Relaxed structures from a DFT study of a Ga dangling bond (backed by two As and one O) near the interface of Al2O3 on cation-terminated In0.5Ga0.5As(001)

They can include metastable forms and reference structures, such as a clean host or a free molecule. Learned potentials proposed many of the starting structures, and made any amorphous part.

A periodic cell (Al58As48Ga28HIn28O98, charge -1), relaxed in HSE06:
261
Lattice="11.849 0 0 0 11.7451 0 0.4268 0.5867 31.418" pbc="T T T"
Ga 9.043 3.136 0.11
In 6.445 5.628 0.087
In 0.592 0.167 0.174
In 11.414 6.471 0.21
O 7.896 10.58 0.155
In 6.153 0.012 0.539
Ga 2.936 9.131 0.872
Ga 9.007 9.261 0.875
As 4.456 4.472 1.479
As 1.987 1.823 1.665
As 7.692 1.765 1.708
As 10.281 4.646 1.702
As 1.584 7.368 1.778
As 7.579 7.456 1.773
As 10.622 10.746 1.889
As 4.446 10.571 2.07
In 0.197 3.108 3.041
Ga 3.221 5.945 3.092
Ga 9.101 0.329 3.239
In 6.03 3.259 3.155
Ga 8.932 6.049 3.263
In 6.054 8.918 3.321
In 0.156 9.044 3.283
Ga 2.972 0.372 3.353
As 1.75 4.591 4.613
As 7.69 10.514 4.646
As 4.516 1.743 4.725
As 10.414 1.814 4.702
As 4.377 7.51 4.711
As 10.367 7.542 4.684
As 7.618 4.602 4.76
As 1.737 10.495 4.779
In 6.083 0.214 6.14
In 0.102 0.258 6.148
Ga 3.1 3.177 6.14
In 0.172 6.081 6.094
Ga 9.019 9.044 6.135
Ga 9.032 3.192 6.2
In 6.024 6.101 6.175
Ga 3.089 9.025 6.203
As 1.722 1.713 7.627
As 7.656 1.694 7.647
As 10.414 4.662 7.639
As 1.705 7.56 7.647
As 7.635 7.595 7.626
As 4.476 10.509 7.641
As 10.367 10.518 7.626
As 4.436 4.635 7.654
Ga 3.087 0.24 9.077
Ga 9.012 0.228 9.104
In 0.129 3.168 9.107
In 6.051 3.173 9.096
Ga 3.079 6.103 9.098
Ga 9.023 6.13 9.07
In 6.045 9.043 9.118
In 11.949 9.043 9.086
As 1.69 10.527 10.549
As 4.444 1.714 10.568
As 10.382 1.695 10.587
As 1.695 4.673 10.581
As 7.65 4.672 10.554
As 4.453 7.549 10.583
As 10.374 7.569 10.585
As 7.641 10.512 10.588
In 6.072 0.28 12.029
Ga 3.066 3.201 11.999
Ga 9.017 3.208 12.009
Ga 3.033 9.021 11.971
Ga 8.989 9.019 12.034
In 11.968 0.229 12.071
In 6.076 6.117 12.072
In 11.967 6.122 12.086
As 4.418 10.491 13.371
As 1.678 1.797 13.494
As 7.647 1.794 13.498
As 4.442 4.637 13.496
As 10.34 10.471 13.506
As 10.382 4.628 13.553
As 1.685 7.63 13.56
As 7.669 7.568 13.586
Ga 3.092 11.998 14.765
Ga 3.075 6.105 14.936
In 6.006 9.121 14.897
Ga 9.007 12.02 14.894
In 5.992 3.179 15.011
In 11.951 3.203 15.099
Ga 9.037 6.051 15.068
In 11.83 8.985 15.066
As 1.613 10.698 16.232
As 4.516 1.47 16.349
As 7.469 10.751 16.314
As 4.513 7.555 16.388
As 10.377 1.585 16.498
As 7.652 4.537 16.537
As 1.777 4.699 16.493
As 10.401 7.43 16.683
Ga 2.909 9.044 17.422
Ga 8.769 9.098 17.504
Ga 3.078 2.907 17.645
In 6.423 6.436 17.805
In 0.42 0.5 18.022
Ga 8.873 2.812 18.012
O 1.536 7.995 18.17
In 6.093 0.389 18.281
In 0.503 6.185 18.3
O 7.389 8.151 18.396
O 1.624 2.127 18.598
O 7.843 1.493 18.939
O 4.34 3.333 18.964
H 9.643 3.695 19.036
O 2.838 10.011 19.101
O 8.767 10.152 19.124
O 3.379 6.017 19.53
O 4.359 0.701 19.615
Al 1.372 8.982 19.599
O 5.748 10.253 19.674
O 0.731 4.631 19.771
Al 4.586 4.836 19.808
O 6.073 5.831 19.796
Al 7.237 9.293 19.756
O 11.531 9.35 19.857
O 11.656 11.778 19.946
Al 1.169 2.966 20.081
Al 10.208 10.643 20.134
Al 4.062 10.789 20.153
O 11.807 6.967 20.476
Al 4.396 2.247 20.592
Al 8.023 1.48 20.76
O 11.487 2.508 20.829
O 6.29 2.216 20.909
Al 3.112 6.812 21.008
O 2.287 8.322 20.959
O 9.586 0.491 21.117
O 2.618 2.938 21.099
O 7.213 8.208 21.192
Al 0.469 5.52 21.255
Al 11.031 8.345 21.346
O 4.768 4.027 21.395
Al 6.216 6.712 21.363
O 9.611 9.537 21.41
O 8.587 3.098 21.508
Al 11.442 0.85 21.632
O 3.214 10.626 21.803
Al 10.315 3.286 21.95
Al 6.729 3.687 21.924
O 7.36 11.936 21.932
O 2.135 5.665 22
O 4.57 6.931 21.989
O 4.326 1.197 22.189
O 10.973 4.912 22.241
O 1.27 0.929 22.395
Al 3.088 4.088 22.445
O 6.947 5.439 22.361
O 9.912 7.392 22.467
Al 8.513 8.551 22.493
O 0.363 9.047 22.534
Al 2.178 9.258 22.47
Al 6.003 1.085 22.634
Al 9.004 11.487 22.799
Al 2.89 12.108 22.835
O 10.89 11.432 23.008
O 11.027 2.313 23.251
O 6.549 2.687 23.366
Al 10.29 6.039 23.5
O 1.621 3.75 23.606
O 2.903 8.111 23.631
O 4.168 4.766 23.711
O 8.568 9.961 23.655
Al 1.051 2.066 23.792
Al 3.824 6.574 23.805
O 7.608 7.696 23.827
Al 11.829 10.227 23.815
O 8.87 1.143 23.951
Al 7.295 5.995 24.047
O 1.816 10.342 24.058
O 8.96 5.188 24.246
O 6.194 0.46 24.407
O 2.815 1.292 24.375
O 11.768 6.368 24.435
Al 7.37 1.763 24.598
Al 1.194 5.115 24.718
O 5.282 6.829 24.748
Al 10.317 1.682 24.916
Al 2.418 8.989 25.091
Al 8.182 8.955 25.092
O 12.101 1.467 25.239
O 6.801 4.8 25.244
O 2.632 5.959 25.244
O 11.047 9.576 25.241
Al 5.044 4.694 25.264
O 6.361 9.571 25.404
O 9.487 7.584 25.535
Al 8.534 4.156 25.728
Al 11.417 7.787 25.704
O 10.239 3.365 25.763
Al 3.706 1.498 25.902
Al 5.404 8.182 25.91
Al 6.099 11.248 25.915
O 7.856 2.526 26.038
O 4.613 3.072 26.007
O 1.263 8.329 26.208
O 3.736 8.786 26.213
O 9.763 0.518 26.305
O 1.053 4.306 26.295
O 4.6 11.87 26.583
O 8.604 9.729 26.672
Al 10.302 10.525 26.707
Al 0.758 1.058 26.842
O 4.522 5.401 26.912
Al 11.421 3.646 27.05
Al 2.619 5.147 26.993
O 11.153 6.609 27.044
O 2.399 1.545 27.133
Al 9.39 6.684 27.053
O 6.569 7.494 27.088
O 12.135 11.185 27.066
O 8.708 5.088 27.247
O 6.964 12.093 27.259
Al 8.475 1.329 27.411
Al 2.602 8.128 27.602
Al 4.853 3.717 27.766
O 11.56 2.062 27.87
O 1.909 6.469 27.992
Al 7.636 8.88 28.026
Al 5.598 6.378 28.16
O 10.821 9.518 28.225
O 3.097 3.895 28.256
O 8.862 7.519 28.443
O 4.166 7.604 28.403
O 6.053 9.736 28.409
Al 5.424 12.179 28.413
O 8.651 2.723 28.513
O 6.245 4.672 28.488
Al 12.082 6.193 28.47
O 4.88 2.165 28.553
O 11.617 4.496 28.591
Al 0.395 10.429 28.629
Al 7.988 4.286 28.741
O 1.985 9.548 28.695
Al 3.048 1.994 28.778
O 9.283 12.131 28.889
O 3.688 11.953 29.166
Al 10.699 1.347 29.289
Al 5.212 8.602 29.425
Al 9.986 8.511 29.462
O 8.442 9.566 29.485
O 11.397 7.242 29.629
O 6.196 7.16 29.765
Al 3.036 10.504 29.789
Al 8.099 11.213 29.819
O 11.886 11.787 29.756
O 1.719 2.301 29.931
O 6.521 12.049 29.882
Al 0.527 3.612 29.974
Ga 3.029 5.407 30.447
O 10.866 2.698 30.549
O 8.311 4.779 30.455
O 4.205 9.414 30.576
O 1.155 5.086 30.698
O 10.438 8.786 31.183
O 2.174 10.778 31.286

A periodic cell (Al58As48Ga28HIn28O98, net moment 1 μB), relaxed in HSE06:
261
Lattice="11.849 0 0 0 11.7451 0 0.4268 0.5867 31.418" pbc="T T T"
In 0.443 0.101 0.025
Ga 9.151 3.12 0.08
O 7.881 10.587 0.11
In 11.37 6.612 0.301
In 6.164 0.04 0.459
Ga 2.323 3.615 0.763
Ga 2.909 9.172 0.848
Ga 8.944 9.264 0.874
As 4.299 4.88 1.489
As 7.627 1.846 1.641
As 10.212 4.724 1.701
As 1.481 7.519 1.844
As 7.454 7.531 1.784
As 1.546 1.625 1.898
As 10.525 10.805 1.877
As 4.409 10.658 2.007
In 5.873 3.339 3.004
Ga 8.966 0.377 3.215
In 11.787 3.242 3.236
Ga 2.954 6.083 3.234
Ga 8.818 6.136 3.253
In 5.971 9.012 3.334
In 11.887 9.162 3.337
Ga 3.015 0.368 3.43
As 4.453 1.867 4.708
As 1.596 4.653 4.721
As 7.465 4.655 4.682
As 4.283 7.598 4.725
As 10.264 7.609 4.694
As 7.595 10.586 4.671
As 10.235 1.817 4.765
As 1.661 10.574 4.809
In 6 0.304 6.15
In 11.867 0.324 6.193
Ga 3.012 3.24 6.187
Ga 8.857 3.256 6.201
In 5.934 6.161 6.169
In 11.873 6.172 6.176
Ga 3.001 9.089 6.24
Ga 8.925 9.104 6.155
As 10.271 4.703 7.644
As 7.544 7.645 7.626
As 4.398 10.584 7.64
As 10.286 10.565 7.64
As 1.643 1.774 7.651
As 7.549 1.759 7.681
As 4.363 4.7 7.663
As 1.618 7.626 7.673
Ga 3.013 0.293 9.102
Ga 8.938 0.285 9.118
In 5.962 3.242 9.136
In 11.881 3.237 9.113
Ga 3.002 6.162 9.115
Ga 8.923 6.184 9.094
In 5.968 9.108 9.121
In 11.87 9.106 9.122
As 10.316 1.742 10.591
As 4.373 1.759 10.583
As 1.621 4.723 10.578
As 7.577 4.724 10.581
As 4.391 7.602 10.582
As 10.303 7.61 10.591
As 1.627 10.579 10.566
As 7.577 10.559 10.588
In 6.019 0.328 12.041
Ga 2.996 3.249 12.007
Ga 8.962 3.254 12.023
Ga 2.978 9.066 11.982
Ga 8.93 9.066 12.043
In 11.908 0.283 12.088
In 6.011 6.178 12.092
In 11.907 6.173 12.098
As 4.376 10.529 13.371
As 1.629 1.839 13.501
As 7.604 1.832 13.502
As 4.389 4.675 13.493
As 10.294 10.509 13.509
As 10.34 4.664 13.556
As 7.626 7.612 13.592
As 1.641 7.668 13.561
Ga 3.056 0.294 14.765
Ga 8.975 0.318 14.902
Ga 3.036 6.143 14.94
In 5.971 9.168 14.904
In 5.95 3.221 15.009
In 11.917 3.248 15.11
Ga 9.001 6.088 15.073
In 11.793 9.024 15.071
As 1.592 10.722 16.227
As 4.507 1.486 16.337
As 7.458 10.774 16.321
As 4.495 7.582 16.378
As 10.364 1.614 16.498
As 7.624 4.563 16.529
As 1.763 4.723 16.497
As 10.387 7.451 16.68
Ga 2.899 9.07 17.412
Ga 8.765 9.117 17.504
Ga 3.083 2.924 17.636
In 6.408 6.466 17.799
In 0.416 0.52 18.018
Ga 8.867 2.842 18.009
O 1.539 8.011 18.165
In 6.105 0.403 18.279
In 0.504 6.204 18.31
O 7.384 8.172 18.392
O 1.637 2.135 18.587
O 7.866 1.5 18.93
O 4.356 3.338 18.95
H 9.627 3.743 19.025
O 2.85 10.022 19.095
O 8.783 10.156 19.129
O 3.413 6.027 19.524
O 4.376 0.704 19.597
Al 1.395 8.989 19.604
O 5.763 10.258 19.683
O 0.767 4.634 19.763
Al 4.614 4.839 19.797
O 6.1 5.836 19.787
Al 7.251 9.302 19.764
O 11.55 9.347 19.859
O 11.679 11.773 19.939
Al 1.196 2.968 20.075
Al 10.231 10.639 20.134
Al 4.081 10.792 20.146
O 11.836 6.964 20.47
Al 4.419 2.249 20.576
Al 8.06 1.473 20.75
O 11.511 2.504 20.811
O 6.321 2.204 20.901
Al 3.151 6.815 21.007
O 2.319 8.321 20.956
O 9.62 0.487 21.118
O 2.645 2.937 21.093
Al 0.515 5.52 21.247
O 7.244 8.206 21.195
Al 11.06 8.344 21.343
O 4.804 4.022 21.379
Al 6.249 6.709 21.357
O 9.639 9.538 21.417
O 8.619 3.093 21.495
Al 11.468 0.849 21.629
O 3.243 10.619 21.8
Al 10.347 3.286 21.933
Al 6.761 3.682 21.907
O 7.396 11.926 21.919
O 2.176 5.663 21.997
O 4.607 6.927 21.993
O 4.359 1.194 22.164
O 11.02 4.906 22.228
O 6.987 5.431 22.344
O 1.301 0.92 22.377
Al 3.124 4.083 22.439
O 9.951 7.387 22.47
Al 8.546 8.544 22.492
O 0.394 9.041 22.529
Al 2.21 9.248 22.474
Al 6.039 1.088 22.602
Al 9.032 11.478 22.8
Al 2.926 12.109 22.807
O 10.917 11.43 23.022
O 11.065 2.304 23.23
O 6.581 2.686 23.354
Al 10.349 6.028 23.486
O 1.662 3.743 23.61
O 2.935 8.093 23.634
O 4.211 4.752 23.699
O 8.594 9.95 23.664
Al 1.097 2.056 23.776
Al 3.861 6.557 23.805
O 7.65 7.672 23.827
Al 11.86 10.215 23.815
O 8.894 1.151 23.946
Al 7.359 5.965 24.024
O 1.843 10.321 24.066
O 9.02 5.154 24.211
O 2.854 1.286 24.346
O 11.818 6.345 24.442
O 6.221 12.199 24.372
Al 7.389 1.762 24.59
Al 1.253 5.099 24.737
O 5.314 6.791 24.763
Al 10.374 1.661 24.883
Al 8.218 8.923 25.092
Al 2.451 8.971 25.094
O 12.149 1.436 25.214
O 6.865 4.778 25.229
O 11.077 9.536 25.233
Al 5.096 4.688 25.251
O 2.697 5.93 25.269
O 6.394 9.536 25.397
O 9.531 7.542 25.535
Al 8.609 4.121 25.679
Al 11.462 7.755 25.7
O 10.309 3.34 25.76
Al 6.118 11.219 25.849
Al 3.747 1.479 25.868
Al 5.438 8.15 25.912
O 4.679 3.041 25.974
O 7.896 2.504 26.052
O 1.3 8.299 26.209
O 3.774 8.767 26.214
O 1.1 4.3 26.315
O 9.815 12.217 26.256
O 4.628 11.832 26.539
O 8.643 9.679 26.682
Al 10.339 10.481 26.691
Al 0.792 1.038 26.822
O 4.598 5.356 26.931
Al 2.678 5.107 27.039
Al 9.433 6.646 27.046
O 12.153 11.163 27.04
O 2.443 1.499 27.107
Al 11.479 3.663 27.081
O 11.195 6.57 27.058
O 6.632 7.462 27.075
O 8.812 5.021 27.211
O 6.991 12.044 27.197
Al 8.524 1.23 27.331
Al 2.651 8.093 27.596
Al 4.923 3.661 27.737
O 11.632 2.072 27.86
O 1.966 6.453 27.997
Al 7.668 8.819 28.026
Al 5.679 6.32 28.136
O 3.171 3.815 28.232
O 10.865 9.455 28.215
O 6.372 4.579 28.444
O 4.219 7.559 28.39
O 6.1 9.69 28.449
Al 5.455 12.117 28.351
O 4.955 2.106 28.517
O 8.956 2.617 28.467
Al 12.152 6.212 28.464
O 8.911 7.454 28.453
Al 0.407 10.421 28.603
Al 3.121 1.949 28.735
Al 8.13 4.165 28.654
O 11.815 4.49 28.682
O 2 9.527 28.678
O 9.265 12.019 28.804
O 3.748 11.896 29.117
Al 10.553 1.444 29.173
Al 5.234 8.543 29.439
Al 10.021 8.474 29.457
O 8.469 9.489 29.503
O 6.224 7.09 29.74
O 11.473 7.195 29.693
Al 3.064 10.473 29.748
O 11.79 11.797 29.674
Al 8.09 11.142 29.768
O 6.545 12.029 29.827
O 1.837 2.174 29.97
Al 0.681 3.522 30.015
O 8.543 4.681 30.298
O 10.953 2.648 30.56
O 4.198 9.369 30.582
O 1.391 4.711 31.103
O 10.418 8.785 31.199
O 2.166 10.805 31.224
In 7.116 6.132 31.374
